Relaxed crystal structures

Mn2CoSnN (P4/mmm), relaxed in r2SCAN:
{"group": "P4/mmm", "cell": {"a": 4.043, "c": 3.976}, "sites": [["Sn", "1a", 0, 0, 0], ["Co", "1c", 0.5, 0.5, 0], ["N", "1d", 0.5, 0.5, 0.5], ["Mn", "2e", 0, 0.5, 0.5]]}

BaMnCoAs2 (P4/mmm), relaxed in r2SCAN:
{"group": "P4/mmm", "cell": {"a": 4.09, "c": 25.644}, "sites": [["Ba", "1a", 0, 0, 0], ["Ba", "1b", 0, 0, 0.5], ["Ba", "2h", 0.5, 0.5, 0.2659], ["Mn", "4i", 0, 0.5, 0.1331], ["Co", "4i", 0, 0.5, 0.383], ["As", "2h", 0.5, 0.5, 0.0746], ["As", "2g", 0, 0, 0.1916], ["As", "2g", 0, 0, 0.3401], ["As", "2h", 0.5, 0.5, 0.4262]]}

CaMnCoGe2 (P4/mmm), relaxed in r2SCAN:
{"group": "P4/mmm", "cell": {"a": 4.054, "c": 21.099}, "sites": [["Ca", "1a", 0, 0, 0], ["Ca", "1b", 0, 0, 0.5], ["Ca", "2h", 0.5, 0.5, 0.2624], ["Mn", "4i", 0, 0.5, 0.1301], ["Co", "4i", 0, 0.5, 0.3801], ["Ge", "2h", 0.5, 0.5, 0.0596], ["Ge", "2g", 0, 0, 0.2005], ["Ge", "2g", 0, 0, 0.3242], ["Ge", "2h", 0.5, 0.5, 0.4363]]}

RbMnCoAs2 (P4/mmm), relaxed in r2SCAN:
{"group": "P4/mmm", "cell": {"a": 3.936, "c": 28.846}, "sites": [["Rb", "1a", 0, 0, 0], ["Rb", "1b", 0, 0, 0.5], ["Rb", "2h", 0.5, 0.5, 0.2591], ["Mn", "4i", 0, 0.5, 0.1314], ["Co", "4i", 0, 0.5, 0.3814], ["As", "2h", 0.5, 0.5, 0.078], ["As", "2g", 0, 0, 0.1849], ["As", "2g", 0, 0, 0.3402], ["As", "2h", 0.5, 0.5, 0.4228]]}

CsMnCoAs2 (P4/mmm), relaxed in r2SCAN:
{"group": "P4/mmm", "cell": {"a": 3.96, "c": 30.365}, "sites": [["Cs", "1a", 0, 0, 0], ["Cs", "1b", 0, 0, 0.5], ["Cs", "2h", 0.5, 0.5, 0.2587], ["Mn", "4i", 0, 0.5, 0.131], ["Co", "4i", 0, 0.5, 0.381], ["As", "2h", 0.5, 0.5, 0.0806], ["As", "2g", 0, 0, 0.1814], ["As", "2g", 0, 0, 0.3423], ["As", "2h", 0.5, 0.5, 0.4199]]}

Cs3Mn4Co4As7 (P4/mmm), relaxed in r2SCAN:
{"group": "P4/mmm", "cell": {"a": 4.025, "c": 25.22}, "sites": [["Cs", "1b", 0, 0, 0.5], ["Cs", "2h", 0.5, 0.5, 0.2177], ["Mn", "4i", 0, 0.5, 0.0638], ["Co", "4i", 0, 0.5, 0.359], ["As", "1c", 0.5, 0.5, 0], ["As", "2g", 0, 0, 0.1219], ["As", "2g", 0, 0, 0.3141], ["As", "2h", 0.5, 0.5, 0.404]]}

K3Mn4Co4As7 (P4/mmm), relaxed in r2SCAN:
{"group": "P4/mmm", "cell": {"a": 3.992, "c": 23.079}, "sites": [["K", "1b", 0, 0, 0.5], ["K", "2h", 0.5, 0.5, 0.2239], ["Mn", "4i", 0, 0.5, 0.0702], ["Co", "4i", 0, 0.5, 0.3625], ["As", "1c", 0.5, 0.5, 0], ["As", "2g", 0, 0, 0.1345], ["As", "2g", 0, 0, 0.3127], ["As", "2h", 0.5, 0.5, 0.4126]]}

SrMnCoSi2 (P4/mmm), relaxed in r2SCAN:
{"group": "P4/mmm", "cell": {"a": 4.102, "c": 21.01}, "sites": [["Sr", "1a", 0, 0, 0], ["Sr", "1b", 0, 0, 0.5], ["Sr", "2h", 0.5, 0.5, 0.2584], ["Mn", "4i", 0, 0.5, 0.1279], ["Co", "4i", 0, 0.5, 0.3768], ["Si", "2h", 0.5, 0.5, 0.0601], ["Si", "2g", 0, 0, 0.1949], ["Si", "2g", 0, 0, 0.3283], ["Si", "2h", 0.5, 0.5, 0.4226]]}

CaMnCoGe2 (P4/mmm), relaxed in PBE:
{"group": "P4/mmm", "cell": {"a": 3.979, "c": 21.364}, "sites": [["Ca", "1a", 0, 0, 0], ["Ca", "1b", 0, 0, 0.5], ["Ca", "2h", 0.5, 0.5, 0.2579], ["Mn", "4i", 0, 0.5, 0.1288], ["Co", "4i", 0, 0.5, 0.3788], ["Ge", "2h", 0.5, 0.5, 0.0633], ["Ge", "2g", 0, 0, 0.1941], ["Ge", "2g", 0, 0, 0.3215], ["Ge", "2h", 0.5, 0.5, 0.4362]]}
